Relaxed structures: Fd-3m NdPt2(100) on P4/nmm WO3(001)

1 cell of NdPt2(100) on 1 of WO3(001), with [01-1] along [100]; the film is strained by −3.1% and −3.1% in the plane and +4.1% along its normal. The learned potential PET-MAD placed the film on the substrate, for up to three pairs of terminations. DFT then relaxed up to 6 Å on each side of the interface, with the rest of the substrate held and the rest of the film rigid, and the same atoms of each slab alone.

The interface (6 Nd, 36 O, 12 Pt and 12 W atoms), relaxed in r2SCAN+rVV10:
66
Lattice="5.3025 0 0 0 5.3025 0 0 0 50.4" pbc="T T F"
O 0 2.65 7.58
W 0.006 2.653 9.264
O 1.351 1.299 9.539
O 3.949 1.298 9.541
O 1.346 4.006 9.529
O 3.942 3.998 9.529
W 2.656 0.001 9.955
O 5.3 2.655 11.587
O 2.653 5.3 11.673
W 0 2.651 13.342
O 1.326 1.326 13.598
O 3.977 1.326 13.598
O 1.326 3.977 13.598
O 3.977 3.977 13.598
W 2.651 0 13.855
O 0 2.651 15.509
O 2.651 0 15.608
W 0 2.651 17.262
O 1.326 1.326 17.519
O 3.977 1.326 17.519
O 1.326 3.977 17.519
O 3.977 3.977 17.519
W 2.651 0 17.775
O 0 2.651 19.429
O 2.651 0 19.528
W 0 2.651 21.183
O 1.326 1.326 21.439
O 3.977 1.326 21.439
O 1.326 3.977 21.439
O 3.977 3.977 21.439
W 2.651 0 21.696
O 0 2.651 23.35
O 2.651 0 23.449
W 0 2.651 25.103
O 1.326 1.326 25.359
O 3.977 1.326 25.359
O 1.326 3.977 25.359
O 3.977 3.977 25.359
W 2.651 0.001 25.515
O 5.295 2.645 27.284
O 2.648 0.016 27.398
W 0.009 2.657 29.014
W 2.68 0.001 29.302
O 4.146 1.204 29.358
O 1.393 1.45 29.435
O 3.921 3.88 29.38
O 1.181 4.095 29.35
Nd 0.111 0.038 31.187
O 2.642 5.289 31.227
Pt 4.659 2.674 32.434
Pt 2.05 2.584 32.847
Nd 2.971 5.218 33.53
Pt 0.293 1.157 34.482
Pt 0.313 3.803 34.699
Nd 3.014 2.569 35.621
Pt 1.701 5.258 36.565
Pt 4.365 5.263 36.635
Nd 0.346 2.592 37.624
Pt 2.994 1.26 38.578
Pt 2.998 3.92 38.571
Nd 0.345 5.247 39.78
Pt 1.691 2.595 40.573
Pt 4.312 2.592 40.564
Nd 2.99 5.251 42.345
Pt 0.342 1.252 42.525
Pt 0.345 3.958 42.515

The strained slab of Fd-3m NdPt2(100) alone (6 Nd and 12 Pt atoms), relaxed in r2SCAN+rVV10:
18
Lattice="5.3025 0 0 0 5.3025 0 0 0 25.6" pbc="T T F"
Nd 0.333 5.224 7.574
Pt 4.271 2.624 8.476
Pt 1.708 2.653 8.505
Nd 2.98 5.237 9.562
Pt 0.327 1.183 10.355
Pt 0.307 3.843 10.528
Nd 2.967 2.594 11.505
Pt 1.643 5.271 12.462
Pt 4.307 5.278 12.473
Nd 0.316 2.612 13.482
Pt 2.964 1.279 14.436
Pt 2.968 3.94 14.429
Nd 0.314 5.266 15.638
Pt 1.661 2.614 16.431
Pt 4.282 2.611 16.422
Nd 2.959 5.271 18.203
Pt 0.312 1.272 18.383
Pt 0.314 3.978 18.373

The interface (6 Nd, 36 O, 12 Pt and 12 W atoms), relaxed in r2SCAN+rVV10:
66
Lattice="5.3025 0 0 0 5.3025 0 0 0 50.4" pbc="T T F"
O 0 2.65 7.008
W 0.006 2.653 8.693
O 1.351 1.299 8.967
O 3.949 1.298 8.969
O 1.346 4.006 8.957
O 3.942 3.998 8.957
W 2.656 0.001 9.384
O 5.3 2.655 11.015
O 2.653 5.3 11.101
W 0 2.651 12.77
O 1.326 1.326 13.027
O 3.977 1.326 13.027
O 1.326 3.977 13.027
O 3.977 3.977 13.027
W 2.651 0 13.283
O 0 2.651 14.937
O 2.651 0 15.036
W 0 2.651 16.69
O 1.326 1.326 16.947
O 3.977 1.326 16.947
O 1.326 3.977 16.947
O 3.977 3.977 16.947
W 2.651 0 17.203
O 0 2.651 18.858
O 2.651 0 18.957
W 0 2.651 20.611
O 1.326 1.326 20.867
O 3.977 1.326 20.867
O 1.326 3.977 20.867
O 3.977 3.977 20.867
W 2.651 0 21.124
O 0 2.651 22.778
O 2.651 0 22.877
W 0 2.651 24.531
O 1.326 1.326 24.788
O 3.977 1.326 24.788
O 1.326 3.977 24.788
O 3.977 3.977 24.788
W 2.651 0 24.989
O 0.001 2.65 26.712
O 2.65 0.004 26.811
W 0.002 2.654 28.464
W 2.654 0.002 28.803
O 1.162 1.187 28.793
O 3.78 1.542 28.756
O 1.526 3.768 28.751
O 4.144 4.125 28.779
Nd 2.649 2.651 30.688
O 2.654 5.3 30.678
Pt 5.3 2.671 31.377
Nd 0 0.006 33.127
Pt 1.344 2.651 33.642
Pt 3.955 2.651 33.644
Pt 2.648 1.301 35.576
Pt 2.645 3.978 35.597
Nd 5.299 2.648 36.322
Pt 1.325 0.004 37.512
Pt 3.975 0.003 37.508
Nd 2.647 2.652 38.576
Pt 5.3 1.344 39.544
Pt 5.3 4.006 39.555
Nd 2.654 5.278 40.662
Pt 1.331 2.717 41.565
Pt 3.975 2.716 41.574
Nd 5.301 5.03 43.014
Pt 2.644 1.049 43.254

The strained slab of Fd-3m NdPt2(100) alone (6 Nd and 12 Pt atoms), relaxed in r2SCAN+rVV10:
18
Lattice="5.3025 0 0 0 5.3025 0 0 0 25.6" pbc="T T F"
Pt 5.293 0.982 7.238
Nd 2.646 5.141 7.612
Pt 1.295 2.708 8.834
Pt 3.992 2.707 8.837
Nd 5.296 5.261 9.842
Pt 2.643 1.344 10.798
Pt 2.643 3.991 10.793
Nd 5.294 2.647 11.858
Pt 1.32 0.002 12.787
Pt 3.971 0.001 12.782
Nd 2.643 2.65 13.85
Pt 5.296 1.342 14.818
Pt 5.295 4.005 14.829
Nd 2.65 5.276 15.936
Pt 1.326 2.715 16.839
Pt 3.971 2.714 16.849
Nd 5.297 5.028 18.288
Pt 2.64 1.047 18.528

The interface (6 Nd, 36 O, 12 Pt and 12 W atoms), relaxed in r2SCAN+rVV10:
66
Lattice="5.3025 0 0 0 5.3025 0 0 0 50.4" pbc="T T F"
O 0 2.65 7.348
W 0.006 2.653 9.033
O 1.351 1.299 9.307
O 3.949 1.298 9.309
O 1.346 4.006 9.297
O 3.942 3.998 9.297
W 2.656 0.001 9.724
O 5.3 2.655 11.355
O 2.653 5.3 11.441
W 0 2.651 13.11
O 1.326 1.326 13.367
O 3.977 1.326 13.367
O 1.326 3.977 13.367
O 3.977 3.977 13.367
W 2.651 0 13.623
O 0 2.651 15.277
O 2.651 0 15.376
W 0 2.651 17.03
O 1.326 1.326 17.287
O 3.977 1.326 17.287
O 1.326 3.977 17.287
O 3.977 3.977 17.287
W 2.651 0 17.543
O 0 2.651 19.198
O 2.651 0 19.297
W 0 2.651 20.951
O 1.326 1.326 21.207
O 3.977 1.326 21.207
O 1.326 3.977 21.207
O 3.977 3.977 21.207
W 2.651 0 21.464
O 0 2.651 23.118
O 2.651 0 23.217
W 0 2.651 24.871
O 1.326 1.326 25.128
O 3.977 1.326 25.128
O 1.326 3.977 25.128
O 3.977 3.977 25.128
W 2.652 5.3 25.305
O 5.272 2.68 27.076
O 2.638 5.288 27.149
W 5.224 2.664 28.807
W 2.558 0.023 29.109
O 4.208 1.091 29.149
O 1.47 1.564 29.057
O 3.72 3.758 29.114
O 0.967 4.244 29.193
O 2.644 0.029 30.926
Nd 5.078 5.266 31.22
Pt 0.876 2.612 31.845
Pt 3.537 2.643 31.965
Pt 2.143 1.305 33.878
Pt 2.133 3.967 33.869
Nd 4.817 2.634 34.471
Pt 0.784 5.285 35.779
Pt 3.425 5.281 35.834
Nd 2.133 2.632 36.694
Pt 4.792 1.302 37.74
Pt 4.794 3.951 37.733
Nd 2.14 5.282 38.74
Pt 0.808 2.631 39.798
Pt 3.47 2.628 39.798
Nd 4.788 5.275 40.784
Pt 2.136 1.266 41.793
Pt 2.149 3.978 41.811
Nd 4.792 2.621 42.821

The strained slab of Fd-3m NdPt2(100) alone (6 Nd and 12 Pt atoms), relaxed in r2SCAN+rVV10:
18
Lattice="5.3025 0 0 0 5.3025 0 0 0 25.6" pbc="T T F"
Pt 0.598 2.622 7.418
Pt 3.29 2.623 7.418
Nd 4.594 5.273 7.861
Pt 1.945 1.295 9.32
Pt 1.944 3.946 9.323
Nd 4.597 2.621 10.189
Pt 0.635 5.275 11.278
Pt 3.27 5.273 11.266
Nd 1.947 2.621 12.276
Pt 4.595 1.293 13.241
Pt 4.597 3.942 13.234
Nd 1.944 5.273 14.24
Pt 0.612 2.622 15.299
Pt 3.273 2.619 15.298
Nd 4.592 5.266 16.285
Pt 1.94 1.257 17.294
Pt 1.953 3.969 17.312
Nd 4.595 2.612 18.322
